Relaxed structures from a DFT study of the reaction Ru(CH2CHCHCH2)(PhEt)* → Ru(CH2CHCHCH)(PhEt)* + H* on Ru(0001) precovered with 10.1 H per nm²

They can include metastable forms and reference structures, such as a clean host or a free molecule. Learned potentials proposed many of the starting structures, and made any amorphous part.

A slab (H16Ru100), relaxed in rev-vdW-DF2 with the first 50 atoms held:
116
Lattice="13.5531 0 0 -6.7765 11.7373 0 0 0 25" pbc="T T F"
Ru 0 1.565 6
Ru 2.711 1.565 6
Ru 5.421 1.565 6
Ru 8.132 1.565 6
Ru 10.842 1.565 6
Ru -1.355 3.912 6
Ru 1.355 3.912 6
Ru 4.066 3.912 6
Ru 6.777 3.912 6
Ru 9.487 3.912 6
Ru -2.711 6.26 6
Ru 0 6.26 6
Ru 2.711 6.26 6
Ru 5.421 6.26 6
Ru 8.132 6.26 6
Ru -4.066 8.607 6
Ru -1.355 8.607 6
Ru 1.355 8.607 6
Ru 4.066 8.607 6
Ru 6.776 8.607 6
Ru -5.421 10.955 6
Ru -2.711 10.955 6
Ru 0 10.955 6
Ru 2.711 10.955 6
Ru 5.421 10.955 6
Ru 1.355 0.782 8.138
Ru 4.066 0.782 8.138
Ru 6.777 0.782 8.138
Ru 9.487 0.782 8.138
Ru 12.198 0.782 8.138
Ru 0 3.13 8.138
Ru 2.711 3.13 8.138
Ru 5.421 3.13 8.138
Ru 8.132 3.13 8.138
Ru 10.843 3.13 8.138
Ru -1.355 5.477 8.138
Ru 1.355 5.477 8.138
Ru 4.066 5.477 8.138
Ru 6.777 5.477 8.138
Ru 9.487 5.477 8.138
Ru -2.711 7.825 8.138
Ru 0 7.825 8.138
Ru 2.711 7.825 8.138
Ru 5.421 7.825 8.138
Ru 8.132 7.825 8.138
Ru -4.066 10.172 8.138
Ru -1.355 10.172 8.138
Ru 1.355 10.172 8.138
Ru 4.066 10.172 8.138
Ru 6.777 10.172 8.138
Ru 1.35 3.909 10.25
Ru 0 1.566 10.26
Ru 2.712 1.568 10.262
Ru 5.424 1.563 10.258
Ru 8.13 1.568 10.269
Ru 10.842 1.567 10.262
Ru -1.349 3.916 10.259
Ru 4.065 3.912 10.262
Ru 6.779 3.911 10.257
Ru 9.492 3.912 10.266
Ru -2.709 6.259 10.267
Ru 0.001 6.255 10.266
Ru 2.71 6.26 10.264
Ru 5.425 6.259 10.271
Ru 8.136 6.257 10.257
Ru -4.061 8.606 10.258
Ru -1.356 8.605 10.26
Ru 1.354 8.607 10.267
Ru 4.068 8.606 10.27
Ru 6.78 8.606 10.272
Ru -5.418 10.953 10.272
Ru -2.711 10.955 10.254
Ru -0.001 10.955 10.269
Ru 2.711 10.953 10.268
Ru 5.422 10.953 10.27
Ru -0.002 3.139 12.322
Ru 2.678 3.155 12.341
Ru 10.865 3.155 12.342
Ru 1.35 5.444 12.341
Ru -1.369 5.475 12.327
Ru 9.498 5.479 12.327
Ru -2.708 7.812 12.326
Ru 1.343 0.813 12.364
Ru 4.046 0.771 12.387
Ru 6.781 0.78 12.391
Ru 9.504 0.795 12.392
Ru 12.214 0.811 12.361
Ru 5.418 3.151 12.387
Ru 8.15 3.166 12.369
Ru 4.051 5.468 12.364
Ru 6.816 5.476 12.364
Ru -0.034 7.804 12.365
Ru 2.706 7.802 12.392
Ru 5.428 7.821 12.394
Ru 8.168 7.805 12.364
Ru -4.045 10.14 12.365
Ru -1.375 10.142 12.364
Ru 1.355 10.172 12.391
Ru 4.071 10.169 12.393
Ru 6.779 10.171 12.393
H 2.722 0.014 13.416
H 8.13 0.008 13.43
H 10.848 0.03 13.423
H 0.007 0.058 13.43
H 4.043 2.356 13.399
H 6.769 2.369 13.41
H 9.511 2.39 13.419
H 5.421 4.673 13.422
H 1.319 6.997 13.41
H 4.045 7.022 13.432
H 6.825 7.018 13.425
H -5.377 9.364 13.424
H -0.045 9.362 13.421
H 2.701 9.382 13.426
H 5.424 9.39 13.44
H -1.381 11.731 13.41
